Relaxed surfaces of ReCu2Cl6 (Pnn2)

Miller indices refer to the conventional cell with roughly a = 5.7 Å, b = 6.2 Å, c = 10.8 Å. A slab's termination, or an adsorbate's site, needn't be the most stable one. Unless it was free, the lattice is the bulk crystal's, which may come from another functional.

A (100) slab with CO added as an adsorbate (1 C, 48 Cl, 16 Cu, 1 O and 8 Re atoms), relaxed in r2SCAN with the first 36 atoms held:
74
Lattice="12.559 0 0 -6.2488 10.8941 0 0 0 26.2772" pbc="T T F"
Cl 8.521 4.127 5.791
Cl -0.883 9.574 5.791
Cl 8.276 0.21 6.217
Cl 5.34 1.964 6.205
Cl -1.128 5.658 6.217
Cl -4.064 7.411 6.205
Cu 7.562 2.374 6.644
Cu -1.841 7.821 6.644
Re 6.231 0.125 7.432
Re -3.173 5.572 7.432
Cl 4.226 0.104 8.704
Cl 10.2 3.739 8.704
Cl 7.381 5.551 8.704
Cl 0.796 9.186 8.704
Cu 6.213 3.687 8.939
Cu -3.191 9.134 8.939
Cl 10.512 0.016 9.036
Cl 0.842 1.664 8.96
Cl 7.22 1.678 9.016
Cl 3.989 3.766 9.037
Cl 1.108 5.463 9.036
Cl -2.184 7.125 9.016
Cl 3.997 7.111 8.96
Cl 7.144 9.213 9.037
Cu -0.173 3.653 9.099
Cu 2.982 9.1 9.099
Re 12.458 0.027 10.386
Re 3.055 5.474 10.386
Cl 1.87 0.104 11.709
Cl 11.459 1.704 11.742
Cl 5.025 5.551 11.709
Cl 2.055 7.151 11.742
Cu -0.077 3.677 11.823
Cl 2.151 3.804 11.813
Cu 3.078 9.124 11.823
Cl 5.306 9.251 11.813
Cu 6.201 3.681 11.989
Cl 8.439 3.785 12.041
Cu -3.22 9.123 11.978
Cl -0.989 9.248 11.991
Cl 8.138 0.092 12.083
Cl 5.186 1.702 12.07
Cl -1.264 5.551 12.071
Cl 8.325 7.143 12.062
Re 6.177 0.014 13.421
Re 9.342 5.484 13.413
Cu 6.153 3.647 14.712
Cu -3.36 9.155 14.709
Cl 4.235 0.013 14.78
Cl 0.898 1.625 14.847
Cl 7.139 1.641 14.848
Cl 10.361 3.825 14.779
Cl 7.408 5.472 14.788
Cl 4.007 7.064 14.756
Cl -2.271 7.153 14.828
Cl 0.86 9.185 14.754
Cu 3.098 9.118 14.88
Cl 1.096 5.318 15.008
Cl 10.48 0.102 15.06
Cl 3.966 3.694 15.094
Cl 7.024 9.12 15.114
Cu -0.788 4.964 16.186
Re 3.071 5.495 16.349
Re 12.471 0.091 16.365
Cu 1.317 2.28 17.044
Cu 4.278 7.819 17.092
Cl -0.952 1.917 17.635
Cl 5.077 5.674 17.591
Cl 2.07 7.289 17.555
Cl 1.913 0.094 17.653
C -1.143 5.358 17.906
Cl 2.245 4.011 17.977
Cl 5.251 9.54 17.987
O -1.366 5.596 18.989

A (100) slab with CO added as an adsorbate (1 C, 48 Cl, 16 Cu, 1 O and 8 Re atoms), relaxed in r2SCAN with the first 36 atoms held:
74
Lattice="12.559 0 0 -6.2488 10.8941 0 0 0 26.2772" pbc="T T F"
Cl 8.521 4.127 5.791
Cl -0.883 9.574 5.791
Cl 8.276 0.21 6.217
Cl 5.34 1.964 6.205
Cl -1.128 5.658 6.217
Cl -4.064 7.411 6.205
Cu 7.562 2.374 6.644
Cu -1.841 7.821 6.644
Re 6.231 0.125 7.432
Re -3.173 5.572 7.432
Cl 4.226 0.104 8.704
Cl 10.2 3.739 8.704
Cl 7.381 5.551 8.704
Cl 0.796 9.186 8.704
Cu 6.213 3.687 8.939
Cu -3.191 9.134 8.939
Cl 10.512 0.016 9.036
Cl 0.842 1.664 8.96
Cl 7.22 1.678 9.016
Cl 3.989 3.766 9.037
Cl 1.108 5.463 9.036
Cl -2.184 7.125 9.016
Cl 3.997 7.111 8.96
Cl 7.144 9.213 9.037
Cu -0.173 3.653 9.099
Cu 2.982 9.1 9.099
Re 12.458 0.027 10.386
Re 3.055 5.474 10.386
Cl 1.87 0.104 11.709
Cl 11.459 1.704 11.742
Cl 5.025 5.551 11.709
Cl 2.055 7.151 11.742
Cu -0.077 3.677 11.823
Cl 2.151 3.804 11.813
Cu 3.078 9.124 11.823
Cl 5.306 9.251 11.813
Cl 5.187 1.713 12.041
Cu 6.211 3.692 11.98
Cl 8.44 3.799 12.007
Cu -3.206 9.12 11.956
Cl -0.975 9.262 11.995
Cl 8.147 0.1 12.086
Cl -1.248 5.55 12.085
Cl 8.346 7.139 12.053
Re 6.175 0.05 13.408
Re 9.35 5.475 13.424
Cu 6.107 3.693 14.727
Cu -3.252 9.111 14.669
Cl 4.236 0.054 14.766
Cl 0.893 1.689 14.794
Cl 7.131 1.695 14.815
Cl 10.299 3.773 14.775
Cl 7.414 5.478 14.785
Cl -2.255 7.12 14.835
Cu 3.058 9.06 14.817
Cl 0.841 9.234 14.788
Cu -0.026 3.747 14.91
Cl 4.116 7.116 14.876
Cl 7.107 9.207 14.923
Cl 10.488 0.053 14.971
Cl 3.916 3.754 15.067
Cl 1.13 5.602 15.124
Re 12.477 0.034 16.286
Re 3.178 5.564 16.409
Cu 1.176 2.354 17.11
Cl 1.902 0.132 17.563
Cl 11.536 1.773 17.616
Cl 5.123 5.554 17.616
Cu 3.112 9.409 17.575
Cl 2.251 7.342 17.73
Cl 5.361 9.271 17.726
C 8.397 0.008 17.907
Cl 2.204 4.062 17.984
O 7.793 0.932 18.15

A (100) slab (48 Cl, 16 Cu and 8 Re atoms), relaxed in r2SCAN with the first 36 atoms held:
72
Lattice="12.559 0 0 -6.2488 10.8941 0 0 0 26.2772" pbc="T T F"
Cl 8.521 4.127 5.791
Cl -0.883 9.574 5.791
Cl 8.276 0.21 6.217
Cl 5.34 1.964 6.205
Cl -1.128 5.658 6.217
Cl -4.064 7.411 6.205
Cu 7.562 2.374 6.644
Cu -1.841 7.821 6.644
Re 6.231 0.125 7.432
Re -3.173 5.572 7.432
Cl 4.226 0.104 8.704
Cl 10.2 3.739 8.704
Cl 7.381 5.551 8.704
Cl 0.796 9.186 8.704
Cu 6.213 3.687 8.939
Cu -3.191 9.134 8.939
Cl 10.512 0.016 9.036
Cl 0.842 1.664 8.96
Cl 7.22 1.678 9.016
Cl 3.989 3.766 9.037
Cl 1.108 5.463 9.036
Cl -2.184 7.125 9.016
Cl 3.997 7.111 8.96
Cl 7.144 9.213 9.037
Cu -0.173 3.653 9.099
Cu 2.982 9.1 9.099
Re 12.458 0.027 10.386
Re 3.055 5.474 10.386
Cl 1.87 0.104 11.709
Cl 11.459 1.704 11.742
Cl 5.025 5.551 11.709
Cl 2.055 7.151 11.742
Cu -0.077 3.677 11.823
Cl 2.151 3.804 11.813
Cu 3.078 9.124 11.823
Cl 5.306 9.251 11.813
Cl 5.179 1.704 12.042
Cu 6.201 3.677 11.959
Cl 8.43 3.804 11.972
Cl 8.333 7.151 12.042
Cu -3.204 9.124 11.959
Cl -0.974 9.251 11.97
Cl 8.148 0.103 12.07
Cl -1.255 5.55 12.07
Re 6.18 0.027 13.398
Re 9.335 5.474 13.398
Cl 4.235 0.016 14.749
Cu 6.108 3.653 14.683
Cl 10.273 3.766 14.745
Cl 7.39 5.463 14.75
Cu -3.298 9.101 14.684
Cl 0.868 9.212 14.743
Cl 0.939 1.673 14.763
Cl 7.124 1.664 14.821
Cu -0.059 3.686 14.838
Cl -2.281 7.112 14.822
Cl 4.095 7.121 14.763
Cu 3.095 9.132 14.834
Cl 10.506 0.104 15.077
Cl 3.922 3.738 15.078
Cl 1.104 5.551 15.074
Cl 7.076 9.184 15.082
Re 3.106 5.571 16.35
Re -0.051 0.124 16.353
Cu 1.281 2.371 17.13
Cu 4.436 7.819 17.136
Cl 1.993 0.21 17.569
Cl -0.942 1.963 17.578
Cl 5.15 5.657 17.567
Cl 2.214 7.409 17.575
Cl 2.239 4.124 17.988
Cl 5.393 9.573 17.993
